Relaxed structures from a DFT study of these cases:
- bis(ethylcyclopentadienyl)ruthenium adsorbed on a full inhibitor layer of pyridine (bound by pyridine → C5H4N* + ½ H2; 4.7 per nm²) on bare W(110)
- the reaction Ru(EtCp)2 → C14H17Ru* + H* (by C-H scission; Ru(EtCp)2 = bis(ethylcyclopentadienyl)ruthenium) at a full inhibitor layer of pyridine (bound by pyridine → C5H4N* + ½ H2; 4.7 per nm²) on bare W(110)
- the reaction [C5H4N]* + Ru(EtCp)2 → EtCp* + [C5H4N]Ru(EtCp)* (Ru(EtCp)2 = bis(ethylcyclopentadienyl)ruthenium) at a full inhibitor layer of pyridine (bound by pyridine → C5H4N* + ½ H2; 4.7 per nm²) on bare W(110)
- the reaction Ru(EtCp)2 → Ru(EtCp)* + EtCp* (Ru(EtCp)2 = bis(ethylcyclopentadienyl)ruthenium) at a full inhibitor layer of pyridine (bound by pyridine → C5H4N* + ½ H2; 4.7 per nm²) on bare W(110)
- bis(ethylcyclopentadienyl)ruthenium adsorbed on a full inhibitor layer of pyridine (bound by pyridine → C5H4N* + ½ H2; 4.7 per nm²), less one molecule per cell, on bare W(110)
- the reaction Ru(EtCp)2 → C14H17Ru* + H* (by C-H scission; Ru(EtCp)2 = bis(ethylcyclopentadienyl)ruthenium) at a full inhibitor layer of pyridine (bound by pyridine → C5H4N* + ½ H2; 4.7 per nm²), less one molecule per cell, on bare W(110)
- the reaction Ru(EtCp)2 → Ru(EtCp)* + EtCp* (Ru(EtCp)2 = bis(ethylcyclopentadienyl)ruthenium) at a full inhibitor layer of pyridine (bound by pyridine → C5H4N* + ½ H2; 4.7 per nm²), less one molecule per cell, on bare W(110)
- the reaction [C5H4N]* + Ru(EtCp)2 → EtCp* + [C5H4N]Ru(EtCp)* (Ru(EtCp)2 = bis(ethylcyclopentadienyl)ruthenium) at a full inhibitor layer of pyridine (bound by pyridine → C5H4N* + ½ H2; 4.7 per nm²), less one molecule per cell, on bare W(110)

They can include metastable forms and reference structures, such as a clean host or a free molecule. Learned potentials proposed many of the starting structures, and made any amorphous part.

A slab (C49H46N7RuW84), relaxed in r2SCAN+rVV10 with the first 42 atoms held:
187
Lattice="12.9382 0 0 -5.9863 11.47 0 0 0 32.5" pbc="T T F"
W 3.862 0.273 6
W 11.586 0.819 6
W 6.373 1.365 6
W 1.159 1.912 6
W 8.883 2.458 6
W 3.669 3.004 6
W -1.545 3.55 6
W 6.179 4.096 6
W 0.965 4.643 6
W 8.69 5.189 6
W 3.476 5.735 6
W -1.738 6.281 6
W 5.986 6.827 6
W 0.772 7.374 6
W 8.497 7.92 6
W 3.283 8.466 6
W -1.931 9.012 6
W 5.793 9.558 6
W 0.579 10.104 6
W -4.635 10.651 6
W 3.09 11.197 6
W 0 0 8.235
W 7.724 0.546 8.235
W 2.51 1.092 8.235
W 10.235 1.639 8.235
W 5.021 2.185 8.235
W -0.193 2.731 8.235
W 7.531 3.277 8.235
W 2.317 3.823 8.235
W 10.042 4.37 8.235
W 4.828 4.916 8.235
W -0.386 5.462 8.235
W 7.338 6.008 8.235
W 2.124 6.554 8.235
W -3.09 7.101 8.235
W 4.635 7.647 8.235
W -0.579 8.193 8.235
W 7.145 8.739 8.235
W 1.931 9.285 8.235
W -3.283 9.832 8.235
W 4.441 10.378 8.235
W -0.772 10.924 8.235
W 3.272 8.477 10.448
W 5.801 9.547 10.439
W -4.63 10.625 10.447
W 3.857 0.271 10.48
W 11.577 0.814 10.485
W 6.367 1.362 10.488
W 1.162 1.897 10.471
W 8.872 2.454 10.475
W 3.687 3.036 10.472
W -1.543 3.543 10.483
W 6.204 4.102 10.481
W 0.977 4.625 10.45
W 8.709 5.188 10.464
W 3.477 5.75 10.495
W -1.739 6.279 10.473
W 5.995 6.826 10.489
W 0.769 7.382 10.471
W 8.5 7.925 10.47
W -1.912 9.007 10.469
W 0.571 10.112 10.479
W 3.098 11.188 10.459
W 2.5 1.091 12.582
W 2.285 3.783 12.634
W -0.372 5.451 12.609
W 6.919 11.46 12.64
W 7.816 0.527 12.686
W 10.257 1.674 12.693
W 5.048 2.178 12.659
W -0.192 2.787 12.683
W 7.543 3.269 12.655
W 9.974 4.39 12.67
W 4.843 4.894 12.744
W 7.272 6.008 12.704
W 2.141 6.565 12.673
W -3.124 7.121 12.655
W 4.644 7.704 12.65
W -0.588 8.217 12.66
W 7.125 8.748 12.689
W 1.883 9.261 12.681
W -3.261 9.861 12.724
W 4.454 10.381 12.666
W -0.832 10.899 12.69
C -1.348 6.555 14.189
N 5.533 0.836 14.347
C 6.789 1.565 14.285
N -2.582 5.804 14.333
C -0.252 1.153 14.426
C 3.498 4.515 14.419
N 11.519 1.943 14.456
N 2.352 5.314 14.454
C 6.035 6.038 14.545
N 4.986 6.962 14.592
C 2.391 10.242 14.555
N 7.641 9.134 14.746
C -3.956 9.436 14.719
N 3.744 10.546 14.681
H -0.016 7.918 15.231
C -0.938 7.344 15.326
H 3.911 0.238 15.499
C 7.282 2.089 15.527
H 8.248 2.583 15.501
H 4.676 3.118 15.512
H 10.343 3.301 15.504
C 3.768 3.697 15.541
C 1.517 5.236 15.547
H 0.622 5.834 15.495
H 1.441 0.511 15.588
C 4.875 0.724 15.563
C 0.53 1.098 15.617
C 11.204 2.652 15.593
H 8.881 5.124 15.614
C 9.751 5.761 15.573
H 0.557 10.035 15.642
H 7.097 4.611 15.734
C 4.311 7.204 15.744
H 3.46 7.872 15.654
C 1.618 10.242 15.73
C 6.372 5.411 15.764
H 5.9 8.858 15.799
C 6.952 9.075 15.889
C 4.282 10.852 15.874
H 5.333 11.106 15.877
C -3.318 9.607 15.96
H -2.252 9.784 15.967
C -1.589 7.283 16.523
C 1.808 4.476 16.641
C 5.402 1.179 16.729
C 6.641 1.882 16.716
C 2.968 3.685 16.653
C -2.722 6.435 16.657
C 0.114 1.691 16.78
C -1.042 2.506 16.758
C 4.698 6.65 16.94
C 5.77 5.748 16.957
C 2.18 10.505 16.967
C 3.537 10.828 17.036
C 7.544 9.297 17.118
C -4.028 9.562 17.149
H -1.227 7.848 17.375
H 1.375 7.814 17.423
H 3.223 3.075 17.512
H 1.127 4.487 17.48
H 4.848 1.038 17.649
H 7.083 2.23 17.643
H -1.375 3.044 17.638
H -3.251 6.348 17.598
H 0.686 1.572 17.694
H 4.142 6.885 17.839
H 6.072 5.267 17.881
H 1.572 10.465 17.865
H 6.942 9.257 18.018
H 4.017 11.077 17.975
H -3.526 9.739 18.094
H -1.213 10.183 18.257
C 1.416 7.511 18.459
H -0.232 6.005 18.611
C 0.571 6.549 19.089
H 3.103 8.733 19.276
C -1.067 9.983 19.308
C 2.334 7.994 19.442
H -2.595 8.404 19.764
H 0.596 11.381 19.852
Ru 0.3 8.468 20.066
C -1.793 9.043 20.106
H 0.813 3.684 20.164
C -0.103 10.614 20.151
C 0.962 6.419 20.459
C 2.056 7.319 20.671
C 1.026 4.028 21.179
H 2.111 4.055 21.297
H -0.67 5.357 21.31
C 0.417 5.412 21.418
C -1.284 9.088 21.444
C -0.235 10.063 21.462
H 2.583 7.456 21.604
H 0.624 3.292 21.878
H -2.11 7.317 22.26
H 0.355 10.34 22.322
H 0.615 5.732 22.444
C -1.815 8.312 22.607
H -2.735 8.793 22.962
H 0.116 7.776 23.421
C -0.834 8.191 23.765
H -0.629 9.165 24.213
H -1.23 7.544 24.548

A slab (C49H46N7RuW84), relaxed in r2SCAN+rVV10 with the first 42 atoms held:
187
Lattice="12.9382 0 0 -5.9863 11.47 0 0 0 32.5" pbc="T T F"
W 3.862 0.273 6
W 11.586 0.819 6
W 6.373 1.365 6
W 1.159 1.912 6
W 8.883 2.458 6
W 3.669 3.004 6
W -1.545 3.55 6
W 6.179 4.096 6
W 0.965 4.643 6
W 8.69 5.189 6
W 3.476 5.735 6
W -1.738 6.281 6
W 5.986 6.827 6
W 0.772 7.374 6
W 8.497 7.92 6
W 3.283 8.466 6
W -1.931 9.012 6
W 5.793 9.558 6
W 0.579 10.104 6
W -4.635 10.651 6
W 3.09 11.197 6
W 0 0 8.235
W 7.724 0.546 8.235
W 2.51 1.092 8.235
W 10.235 1.639 8.235
W 5.021 2.185 8.235
W -0.193 2.731 8.235
W 7.531 3.277 8.235
W 2.317 3.823 8.235
W 10.042 4.37 8.235
W 4.828 4.916 8.235
W -0.386 5.462 8.235
W 7.338 6.008 8.235
W 2.124 6.554 8.235
W -3.09 7.101 8.235
W 4.635 7.647 8.235
W -0.579 8.193 8.235
W 7.145 8.739 8.235
W 1.931 9.285 8.235
W -3.283 9.832 8.235
W 4.441 10.378 8.235
W -0.772 10.924 8.235
W 3.272 8.477 10.447
W 5.801 9.547 10.438
W -4.63 10.625 10.446
W 3.857 0.273 10.479
W 11.577 0.814 10.485
W 6.367 1.362 10.489
W 1.162 1.897 10.471
W 8.871 2.454 10.475
W 3.687 3.036 10.472
W -1.544 3.542 10.484
W 6.204 4.103 10.482
W 0.976 4.625 10.452
W 8.709 5.188 10.465
W 3.477 5.749 10.494
W -1.74 6.279 10.474
W 5.996 6.826 10.488
W 0.769 7.381 10.47
W 8.5 7.925 10.47
W -1.912 9.007 10.469
W 0.571 10.112 10.478
W 3.098 11.189 10.459
W 2.499 1.092 12.582
W 2.285 3.783 12.636
W -0.372 5.452 12.61
W 4.644 7.704 12.647
W 6.919 11.461 12.638
W 7.817 0.525 12.688
W 10.257 1.674 12.692
W 5.048 2.178 12.659
W -0.193 2.786 12.684
W 7.543 3.268 12.657
W 9.975 4.391 12.67
W 4.846 4.895 12.742
W 7.272 6.008 12.704
W 2.142 6.564 12.67
W -3.124 7.123 12.661
W -0.589 8.213 12.657
W 7.126 8.747 12.689
W 1.881 9.258 12.676
W -3.259 9.86 12.719
W 4.454 10.381 12.666
W -0.832 10.899 12.688
C -1.347 6.564 14.197
N 5.536 0.836 14.346
C 6.789 1.569 14.285
N -2.58 5.805 14.334
C -0.254 1.146 14.428
C 3.508 4.51 14.418
N 2.36 5.307 14.447
N 11.521 1.94 14.455
C 6.033 6.044 14.55
C 2.389 10.246 14.546
N 4.985 6.968 14.591
N 7.647 9.126 14.747
C -3.948 9.418 14.711
N 3.74 10.553 14.68
H -0.001 7.889 15.268
C -0.924 7.317 15.354
H 3.918 0.226 15.498
C 7.285 2.085 15.53
H 8.25 2.581 15.505
H 4.689 3.122 15.519
H 10.345 3.3 15.5
C 3.781 3.701 15.546
C 1.524 5.231 15.54
H 0.623 5.819 15.482
H 1.436 0.5 15.594
C 4.881 0.715 15.562
C 0.527 1.092 15.62
C 11.206 2.652 15.591
H 8.879 5.115 15.603
C 9.755 5.744 15.574
H 3.455 7.883 15.643
H 0.555 9.995 15.623
C 4.306 7.216 15.74
C 1.615 10.205 15.721
H 7.091 4.622 15.751
C 6.368 5.424 15.773
H 5.912 8.861 15.813
C 6.965 9.071 15.895
C -3.3 9.583 15.946
H -2.232 9.751 15.944
C 4.274 10.837 15.88
H 5.323 11.103 15.89
C 1.821 4.485 16.642
C -1.563 7.223 16.555
C 5.41 1.162 16.73
C 6.649 1.866 16.719
C 2.984 3.697 16.659
C -2.71 6.388 16.672
C 0.114 1.692 16.78
C -1.041 2.508 16.757
C 4.693 6.673 16.941
C 5.766 5.771 16.964
C 2.176 10.428 16.965
C 3.53 10.77 17.041
C 7.567 9.294 17.119
C -4.002 9.55 17.14
H -1.181 7.753 17.422
H 3.242 3.096 17.524
H 1.135 4.497 17.477
H 7.093 2.207 17.648
H -1.371 3.051 17.634
H -3.235 6.282 17.613
H 4.861 1.007 17.651
H 0.687 1.577 17.694
H 4.139 6.916 17.838
H 1.335 7.24 17.831
H 6.067 5.297 17.892
H 1.574 10.347 17.862
H 6.972 9.261 18.023
H 4.008 10.995 17.987
H -3.492 9.731 18.079
H -1.026 10.035 18.083
H -0.644 5.567 18.472
C 1.447 7.268 18.906
H 3.063 8.789 19.209
C -0.969 9.966 19.16
H 0.232 4.441 19.491
C -0.292 5.406 19.495
C 2.367 8.083 19.636
H -2.523 8.431 19.673
H 0.626 11.456 19.668
C 0.701 6.473 19.84
C -1.758 9.119 20.003
C -0.093 10.722 20
H -2.154 4.505 20.138
Ru 0.337 8.597 20.23
C -1.484 5.313 20.439
H -2.046 6.248 20.435
C 2.195 7.801 21.026
C 1.171 6.813 21.151
C -1.368 9.339 21.364
C -0.339 10.335 21.352
H -1.169 5.118 21.466
H 2.741 8.256 21.839
H 0.812 6.393 22.079
H 0.165 10.722 22.226
H -3.969 9.605 22.264
H -2.312 7.713 22.356
C -2.003 8.738 22.576
C -3.21 9.553 23.047
H -2.916 10.576 23.29
H -1.261 8.676 23.378
H -3.664 9.109 23.933

A slab (C49H46N7RuW84), relaxed in r2SCAN+rVV10 with the first 42 atoms held:
187
Lattice="12.9382 0 0 -5.9863 11.47 0 0 0 32.5" pbc="T T F"
W 3.862 0.273 6
W 11.586 0.819 6
W 6.373 1.365 6
W 1.159 1.912 6
W 8.883 2.458 6
W 3.669 3.004 6
W -1.545 3.55 6
W 6.179 4.096 6
W 0.965 4.643 6
W 8.69 5.189 6
W 3.476 5.735 6
W -1.738 6.281 6
W 5.986 6.827 6
W 0.772 7.374 6
W 8.497 7.92 6
W 3.283 8.466 6
W -1.931 9.012 6
W 5.793 9.558 6
W 0.579 10.104 6
W -4.635 10.651 6
W 3.09 11.197 6
W 0 0 8.235
W 7.724 0.546 8.235
W 2.51 1.092 8.235
W 10.235 1.639 8.235
W 5.021 2.185 8.235
W -0.193 2.731 8.235
W 7.531 3.277 8.235
W 2.317 3.823 8.235
W 10.042 4.37 8.235
W 4.828 4.916 8.235
W -0.386 5.462 8.235
W 7.338 6.008 8.235
W 2.124 6.554 8.235
W -3.09 7.101 8.235
W 4.635 7.647 8.235
W -0.579 8.193 8.235
W 7.145 8.739 8.235
W 1.931 9.285 8.235
W -3.283 9.832 8.235
W 4.441 10.378 8.235
W -0.772 10.924 8.235
W 0.974 4.63 10.438
W 3.275 8.474 10.449
W 5.793 9.563 10.444
W 3.871 0.275 10.476
W 11.586 0.815 10.475
W 6.363 1.358 10.482
W 1.177 1.906 10.472
W 8.877 2.456 10.477
W 3.673 3.01 10.493
W -1.551 3.544 10.475
W 6.198 4.096 10.479
W 8.712 5.19 10.46
W 3.474 5.744 10.492
W -1.742 6.279 10.474
W 5.998 6.828 10.485
W 0.768 7.387 10.461
W 8.495 7.924 10.466
W -1.924 9.009 10.467
W 0.577 10.107 10.459
W -4.637 10.655 10.49
W 3.105 11.189 10.471
W 7.769 0.538 12.639
W -0.261 2.792 12.641
W 7.539 3.272 12.635
W 2.243 3.792 12.628
W -0.363 5.475 12.589
W 4.66 7.664 12.637
W -0.565 8.199 12.632
W 10.244 1.648 12.742
W 5.025 2.169 12.66
W 9.965 4.398 12.667
W 4.856 4.882 12.728
W 7.287 5.985 12.684
W 2.16 6.554 12.675
W -3.12 7.134 12.729
W 7.156 8.728 12.679
W 1.895 9.262 12.68
W -3.225 9.823 12.654
W 4.502 10.37 12.684
W -0.784 10.896 12.686
W 6.957 11.419 12.658
W 2.389 1.113 12.781
H -2.518 11.172 13.728
C 6.799 1.656 14.236
C -1.286 6.577 14.223
N 5.637 0.793 14.349
N -2.491 5.767 14.346
C 3.532 4.419 14.379
C 11.445 2.571 14.53
N 2.453 5.309 14.455
C 6.085 5.977 14.527
C -3.745 8.913 14.538
N 5.007 6.87 14.557
C 2.517 9.944 14.633
H 0.165 0.302 14.724
C 1.14 0.903 14.735
N 7.849 8.648 14.711
N 3.89 10.104 14.716
N 10.472 1.647 14.805
H 0.783 1.917 14.913
C 7.244 2.282 15.442
H 8.12 2.915 15.359
H -0.309 4.126 15.434
C -0.767 7.123 15.446
H 0.098 7.775 15.365
H 4.676 2.968 15.451
C 3.848 3.654 15.526
C 5.14 0.52 15.612
C -1.032 3.34 15.605
H 9.067 4.891 15.608
C 1.772 5.406 15.639
C 9.937 5.529 15.604
H 0.938 6.081 15.636
H 3.437 7.709 15.614
H -1.905 9.232 15.559
H -1.647 11.268 15.635
C 4.325 7.099 15.711
C -2.945 8.97 15.685
H 7.248 4.679 15.756
C 6.461 5.41 15.762
H 0.721 9.892 15.806
C 1.803 9.936 15.848
H 5.596 10.303 15.844
C 7.354 8.377 15.921
C 4.526 10.146 15.894
C 9.963 1.453 16.018
H 6.295 8.2 15.98
H -3.797 10.953 16.022
C 1.837 0.507 16.064
H 9.135 0.768 16.089
H 2.715 1.15 16.159
C 5.63 1.082 16.746
C 6.696 2.018 16.665
C 3.218 3.837 16.725
C -2.419 5.968 16.747
C -1.259 6.782 16.672
C 2.143 4.748 16.771
C -1.497 3.094 16.889
C 4.748 6.604 16.918
C -3.454 8.694 16.939
C 5.859 5.751 16.954
C 10.46 2.139 17.114
C 8.147 8.346 17.053
C 2.46 9.931 17.072
C 3.854 10.017 17.098
C 1.019 0.692 17.322
H 7.11 2.468 17.56
H 3.543 3.292 17.605
H -0.785 7.156 17.574
H 5.195 0.795 17.694
H -1.103 3.68 17.709
H 1.591 4.944 17.684
H -2.857 5.692 17.698
H 6.961 10.199 17.667
H 4.192 6.855 17.813
H -2.813 8.737 17.807
H 1.454 2.804 17.869
H 6.208 5.331 17.89
H 7.703 8.087 18.006
H 1.894 9.875 17.996
H 4.41 10.038 18.025
C -5.819 11.214 17.982
C 0.942 1.891 18.1
H 10.073 1.931 18.103
H -1.78 10.335 18.893
C 12.506 0.357 19.123
C 0.051 1.697 19.198
Ru 1.717 0.358 19.423
H 4.422 1.47 19.577
H -3.366 8.27 19.688
C -2.33 10.83 19.681
H 5.828 11.359 19.809
H -0.216 2.433 19.943
C 3.779 0.737 20.041
H 7.191 8.966 20.146
C -3.649 8.761 20.622
C -3.29 10.213 20.55
H 7.606 7.429 20.935
C 7.815 8.5 20.911
C 2.898 0.985 21.135
H -3.04 8.291 21.404
C -3.755 11.231 21.447
H 2.753 1.932 21.633
H 7.518 8.916 21.876
H -4.487 11.097 22.229

A slab (C49H46N7RuW84), relaxed in r2SCAN+rVV10 with the first 42 atoms held:
187
Lattice="12.9382 0 0 -5.9863 11.47 0 0 0 32.5" pbc="T T F"
W 3.862 0.273 6
W 11.586 0.819 6
W 6.373 1.365 6
W 1.159 1.912 6
W 8.883 2.458 6
W 3.669 3.004 6
W -1.545 3.55 6
W 6.179 4.096 6
W 0.965 4.643 6
W 8.69 5.189 6
W 3.476 5.735 6
W -1.738 6.281 6
W 5.986 6.827 6
W 0.772 7.374 6
W 8.497 7.92 6
W 3.283 8.466 6
W -1.931 9.012 6
W 5.793 9.558 6
W 0.579 10.104 6
W -4.635 10.651 6
W 3.09 11.197 6
W 0 0 8.235
W 7.724 0.546 8.235
W 2.51 1.092 8.235
W 10.235 1.639 8.235
W 5.021 2.185 8.235
W -0.193 2.731 8.235
W 7.531 3.277 8.235
W 2.317 3.823 8.235
W 10.042 4.37 8.235
W 4.828 4.916 8.235
W -0.386 5.462 8.235
W 7.338 6.008 8.235
W 2.124 6.554 8.235
W -3.09 7.101 8.235
W 4.635 7.647 8.235
W -0.579 8.193 8.235
W 7.145 8.739 8.235
W 1.931 9.285 8.235
W -3.283 9.832 8.235
W 4.441 10.378 8.235
W -0.772 10.924 8.235
W 0.972 4.629 10.441
W 3.275 8.473 10.448
W 5.793 9.563 10.444
W 3.871 0.274 10.477
W 11.586 0.815 10.475
W 6.363 1.358 10.484
W 1.177 1.905 10.471
W 8.877 2.455 10.477
W 3.673 3.01 10.493
W -1.552 3.543 10.473
W 6.198 4.096 10.479
W 8.712 5.19 10.459
W 3.473 5.743 10.492
W -1.741 6.28 10.474
W 5.998 6.829 10.484
W 0.768 7.386 10.46
W 8.496 7.924 10.467
W -1.925 9.01 10.468
W 0.576 10.107 10.46
W -4.638 10.656 10.491
W 3.106 11.189 10.471
W 7.769 0.537 12.64
W -0.263 2.789 12.639
W 7.539 3.273 12.634
W 2.243 3.789 12.628
W -0.366 5.473 12.591
W 4.658 7.665 12.637
W -0.568 8.195 12.634
W 10.243 1.651 12.748
W 5.024 2.166 12.661
W 9.968 4.399 12.656
W 4.858 4.888 12.725
W 7.288 5.988 12.682
W 2.159 6.552 12.675
W -3.124 7.136 12.732
W 7.151 8.731 12.676
W 1.89 9.26 12.675
W -3.227 9.822 12.655
W 4.497 10.374 12.683
W -0.787 10.896 12.693
W 6.955 11.421 12.66
W 2.39 1.11 12.782
H -2.511 11.163 13.734
C 6.798 1.648 14.235
C -1.274 6.608 14.224
N -2.454 5.761 14.337
N 5.638 0.785 14.362
C 3.542 4.419 14.372
C 11.478 2.548 14.542
N 2.454 5.297 14.453
C 6.098 5.993 14.529
C -3.75 8.9 14.535
N 5.008 6.871 14.557
C 2.486 9.96 14.625
H 0.172 0.312 14.727
C 1.161 0.891 14.738
N 7.839 8.664 14.709
N 3.86 10.117 14.71
N 10.472 1.66 14.813
H 0.825 1.911 14.922
H 8.117 2.931 15.333
C 7.238 2.301 15.428
H 4.723 2.999 15.44
H 0.111 7.784 15.385
C 3.879 3.664 15.519
H -0.208 4.04 15.457
C -0.748 7.122 15.458
C 5.144 0.533 15.631
C -0.961 3.282 15.624
H 9.15 4.804 15.591
C 1.771 5.375 15.638
C 9.996 5.475 15.595
H 0.921 6.03 15.636
H 3.431 7.697 15.612
H -1.902 9.166 15.553
C 4.324 7.096 15.711
C -2.946 8.922 15.68
H -1.631 11.266 15.669
H 7.302 4.738 15.766
C 6.49 5.443 15.767
H 0.688 9.912 15.792
C 1.769 9.955 15.838
H 5.56 10.32 15.838
C 7.337 8.412 15.921
C 4.491 10.16 15.89
C 9.97 1.467 16.029
H 6.273 8.264 15.979
H -3.789 10.914 15.999
C 1.859 0.472 16.055
H 9.12 0.809 16.099
H 2.747 1.101 16.15
C 6.684 2.068 16.654
C 3.256 3.841 16.722
C -2.365 5.907 16.744
C -1.223 6.745 16.68
C 5.622 1.13 16.754
C 2.155 4.72 16.768
C -1.413 3.029 16.912
C 4.756 6.611 16.92
C -3.457 8.639 16.932
C 5.882 5.78 16.957
C 10.507 2.113 17.131
C 8.132 8.352 17.052
C 2.422 9.949 17.064
C 3.816 10.032 17.093
C 1.063 0.658 17.325
H 7.089 2.545 17.54
H 3.611 3.317 17.602
H -0.746 7.103 17.586
H 6.818 10.256 17.552
H 5.18 0.875 17.709
H -0.979 3.578 17.738
H 1.594 4.895 17.68
H -2.786 5.593 17.69
H 4.198 6.859 17.815
H -2.806 8.632 17.794
H 6.244 5.376 17.897
C -5.857 11.226 17.931
H 1.696 2.682 17.998
H 7.679 8.124 18.009
H 1.851 9.895 17.986
H 4.37 10.053 18.022
H 10.123 1.904 18.121
C 1.105 1.807 18.178
H -1.648 10.397 18.619
C 12.535 0.348 19.115
C 0.207 1.626 19.271
Ru 1.745 0.112 19.379
C -2.263 10.642 19.472
H -3.46 8.775 19.802
H 5.8 11.388 19.763
H 4.385 1.247 20.001
H 0.006 2.34 20.056
C -3.221 9.784 20.097
C 3.75 0.398 20.202
H 6.724 9.236 20.706
C -3.795 10.474 21.211
C 2.809 0.293 21.27
H 7.802 7.973 21.301
C 7.234 8.858 21.594
H 2.603 1.051 22.011
C -4.794 9.93 22.182
H 6.484 8.541 22.32
H -5.395 10.759 22.565
H -4.26 9.516 23.047

A slab (C44H42N6RuW84), relaxed in r2SCAN+rVV10 with the first 42 atoms held:
177
Lattice="12.9382 0 0 -5.9863 11.47 0 0 0 30" pbc="T T F"
W 3.862 0.273 6
W 11.586 0.819 6
W 6.373 1.365 6
W 1.159 1.912 6
W 8.883 2.458 6
W 3.669 3.004 6
W -1.545 3.55 6
W 6.179 4.096 6
W 0.965 4.643 6
W 8.69 5.189 6
W 3.476 5.735 6
W -1.738 6.281 6
W 5.986 6.827 6
W 0.772 7.374 6
W 8.497 7.92 6
W 3.283 8.466 6
W -1.931 9.012 6
W 5.793 9.558 6
W 0.579 10.104 6
W -4.635 10.651 6
W 3.09 11.197 6
W 0 0 8.235
W 7.724 0.546 8.235
W 2.51 1.092 8.235
W 10.235 1.639 8.235
W 5.021 2.185 8.235
W -0.193 2.731 8.235
W 7.531 3.277 8.235
W 2.317 3.823 8.235
W 10.042 4.37 8.235
W 4.828 4.916 8.235
W -0.386 5.462 8.235
W 7.338 6.008 8.235
W 2.124 6.554 8.235
W -3.09 7.101 8.235
W 4.635 7.647 8.235
W -0.579 8.193 8.235
W 7.145 8.739 8.235
W 1.931 9.285 8.235
W -3.283 9.832 8.235
W 4.441 10.378 8.235
W -0.772 10.924 8.235
W 3.664 3.031 10.447
W 0.974 4.632 10.444
W 3.123 11.173 10.434
W 3.869 0.288 10.496
W 11.586 0.805 10.486
W 6.397 1.36 10.496
W 1.157 1.901 10.473
W 8.881 2.445 10.465
W -1.546 3.549 10.482
W 6.183 4.058 10.468
W 8.68 5.182 10.486
W 3.474 5.738 10.471
W -1.746 6.286 10.464
W 5.991 6.822 10.488
W 0.762 7.394 10.462
W 8.504 7.94 10.47
W 3.297 8.463 10.48
W -1.906 9.017 10.473
W 5.812 9.54 10.456
W 0.579 10.109 10.481
W -4.623 10.629 10.459
W 7.854 0.511 12.643
W 2.478 1.13 12.622
W 2.24 3.856 12.64
W -0.393 5.472 12.622
W 7.303 6.016 12.618
W 2.118 6.6 12.639
W -3.099 7.126 12.641
W 6.923 11.46 12.647
W 10.261 1.65 12.661
W 4.866 2.256 12.709
W -0.193 2.806 12.678
W 9.974 4.394 12.668
W 4.875 4.923 12.704
W 4.636 7.646 12.655
W -0.579 8.213 12.667
W 7.105 8.696 12.728
W 1.894 9.268 12.705
W -3.242 9.881 12.717
W 4.451 10.368 12.687
W -0.828 10.931 12.704
W 7.543 3.306 12.765
C 6.875 1.493 14.2
C 3.792 5.983 14.246
N 5.569 0.936 14.307
N 2.536 5.253 14.326
N -2.659 5.797 14.336
C -1.363 6.44 14.258
C -0.264 1.178 14.417
N 11.504 1.968 14.436
C 2.439 10.143 14.622
C -3.954 9.529 14.708
N 3.777 10.47 14.732
C 4.564 1.812 14.795
N 7.665 9.15 14.77
C 4.927 3.236 14.863
C 7.282 2.647 14.979
C 6.299 3.614 15.194
H 3.712 1.379 15.31
H 4.149 3.852 15.289
H 8.262 2.692 15.434
C 4.202 6.689 15.431
H 5.195 7.123 15.419
C -0.938 7.185 15.412
H 0.053 7.63 15.389
H 10.338 3.364 15.458
H 0.891 4.712 15.484
C 1.798 5.308 15.498
H 8.596 5.361 15.48
C 9.543 5.891 15.505
H 1.43 0.557 15.594
C 0.532 1.165 15.604
C 11.206 2.722 15.554
H 0.598 10.007 15.713
H 6.473 4.515 15.775
C 1.66 10.216 15.793
H 5.962 8.816 15.877
C 7.009 9.082 15.936
C -3.296 9.803 15.923
H -2.25 10.086 15.892
C 4.322 10.839 15.899
H 5.372 11.099 15.88
C 2.191 6.034 16.58
C -2.948 6.565 16.598
C 3.428 6.736 16.555
C -1.695 7.234 16.55
C 0.142 1.814 16.745
C -1.012 2.634 16.707
C 2.221 10.577 17.007
H 5.491 0.529 17.06
C 7.62 9.374 17.14
C -3.972 9.741 17.129
C 3.579 10.897 17.061
H 2.89 2.409 17.289
H 3.769 7.272 17.434
H -1.338 7.768 17.423
H 1.559 6.039 17.459
H 9.372 6.606 17.485
H -1.32 3.213 17.568
H 0.721 1.724 17.657
H 4.464 3.029 17.716
H 8.373 1.918 17.928
H 1.611 10.652 17.901
C 4.951 0.302 17.969
H 9.539 4.134 18.034
H 4.058 11.21 17.981
C 3.587 2.52 18.13
H 7.217 3.225 18.078
H 7.048 9.325 18.059
H -3.458 9.982 18.053
H -0.301 9.718 18.501
C 4.007 1.165 18.614
C 8.014 2.695 18.609
C -0.924 10.569 18.736
H 2.737 4.383 18.816
C 9.146 3.669 18.94
C 2.939 3.384 19.203
H 9.966 3.154 19.447
H 1.99 2.96 19.538
H 8.794 4.463 19.602
C 3.537 0.48 19.784
C 7.449 2.062 19.839
C -1.797 10.68 19.862
H 8.536 0.11 19.997
Ru 5.687 0.789 19.956
H 3.59 3.471 20.075
C 7.818 0.802 20.413
H 2.818 0.862 20.493
H 6.023 3.621 20.568
H -1.946 9.934 20.628
C 6.489 2.658 20.718
C 7.084 0.621 21.626
C 6.26 1.772 21.815
H 1.159 11.238 22.285
H 5.589 1.942 22.642
